Relaxed crystal structures

CsCaBr2Cl (Imma), relaxed in PBE:
{"group": "Imma", "cell": {"a": 8.156, "b": 10.777, "c": 8.234}, "sites": [["Cs", "4e", 0, 0.25, 0.4845], ["Ca", "4a", 0, 0, 0], ["Br", "8g", 0.25, 0.5245, 0.25], ["Cl", "4e", 0, 0.25, 0.0478]]}

CaIBr (P3m1), relaxed in PBE:
{"group": "P3m1", "cell": {"a": 4.418, "c": 7.498}, "sites": [["Ca", "1a", 0, 0, 0], ["Br", "1b", "1/3", "2/3", 0.1968], ["I", "1c", "2/3", "1/3", 0.7549]]}

SrCa2Br6 (P-31m), relaxed in PBE:
{"group": "P-31m", "cell": {"a": 7.607, "c": 7.166}, "sites": [["Sr", "1a", 0, 0, 0], ["Ca", "2c", "1/3", "2/3", 0], ["Br", "6k", 0.3473, 0, 0.218]]}

BaCa2Br6 (P-31m), relaxed in PBE:
{"group": "P-31m", "cell": {"a": 7.787, "c": 7.223}, "sites": [["Ba", "1a", 0, 0, 0], ["Ca", "2c", "1/3", "2/3", 0], ["Br", "6k", 0.3615, 0, 0.217]]}

CsCaBr2Cl (Cmcm), relaxed in PBE:
{"group": "Cmcm", "cell": {"a": 4.395, "b": 15.501, "c": 10.554}, "sites": [["Ca", "4a", 0, 0, 0], ["Cs", "4c", 0, 0.2655, 0.25], ["Cl", "4c", 0, 0.9447, 0.25], ["Br", "8f", 0, 0.6225, 0.0518]]}

Cs4Ca4Br7Cl5 (Pm), relaxed in PBE:
{"group": "Pm", "cell": {"a": 7.902, "b": 11.48, "c": 7.885, "beta": 89.99}, "sites": [["Cs", "1a", 0.0106, 0, 0.9868], ["Cs", "1a", 0.5167, 0, 0.4673], ["Cs", "1b", 1.02, 0.5, -0.01], ["Cs", "1b", 0.5248, 0.5, 0.4736], ["Ca", "2c", 0.0348, 0.2492, 0.4954], ["Ca", "2c", 0.5343, 0.2422, 0.9603], ["Cl", "1a", 0.5424, 0, -0.043], ["Br", "1a", 1.022, 0, 0.4987], ["Br", "1b", 0.5237, 0.5, 0.9668], ["Br", "1b", 0.0382, 0.5, 0.4882], ["Cl", "2c", 0.3203, 0.2456, 0.6902], ["Cl", "2c", 0.8193, 0.2537, 0.7651], ["Br", "2c", 0.7517, 0.2488, 0.259], ["Br", "2c", 0.2517, 0.241, 0.1958]]}

CsCaBr2Cl (Pnma), relaxed in PBE:
{"group": "Pnma", "cell": {"a": 9.832, "b": 4.433, "c": 16.712}, "sites": [["Cs", "4c", 0.4324, 0.25, 0.681], ["Ca", "4c", 0.1673, 0.25, 0.4419], ["Cl", "4c", 0.2786, 0.25, 0.2975], ["Br", "4c", 0.1701, 0.25, 0.0038], ["Br", "4c", 0.0239, 0.25, 0.5992]]}

SrCa2Br6 (C2/m), relaxed in PBE:
{"group": "C2/m", "cell": {"a": 7.616, "b": 13.193, "c": 7.463, "beta": 109.96}, "sites": [["Sr", "2b", 0, 0.5, 0], ["Ca", "4g", 0, 0.1668, 0], ["Br", "4i", 0.2269, 0, 0.2224], ["Br", "8j", 0.248, 0.3264, 0.222]]}

BaCa2Br6 (P-31m), relaxed in PBE:
{"group": "P-31m", "cell": {"a": 7.494, "c": 7.004}, "sites": [["Ba", "1a", 0, 0, 0], ["Ca", "2d", "1/3", "2/3", 0.5], ["Br", "6k", 0.3574, 0, 0.2664]]}

Ba2Ca4Br9Cl3 (Pm), relaxed in PBE:
{"group": "Pm", "cell": {"a": 7.392, "b": 12.797, "c": 6.923, "beta": 90.02}, "sites": [["Ba", "1a", 0.992, 0, 0.012], ["Ba", "1b", 0.4734, 0.5, 0.968], ["Ca", "2c", -0.0019, 0.3333, 0.4812], ["Ca", "2c", 0.5084, 0.1668, 0.486], ["Br", "1a", 0.3745, 0, 0.2418], ["Br", "1b", 0.8453, 0.5, 0.2415], ["Cl", "2c", 0.8258, 0.1765, 0.2742], ["Br", "2c", 0.3203, 0.3174, 0.2445], ["Br", "1a", 0.6475, 0, 0.7261], ["Cl", "1b", 0.144, 0.5, 0.6862], ["Br", "2c", 0.1788, 0.1766, 0.7209], ["Br", "2c", 0.6832, 0.3208, 0.7291]]}
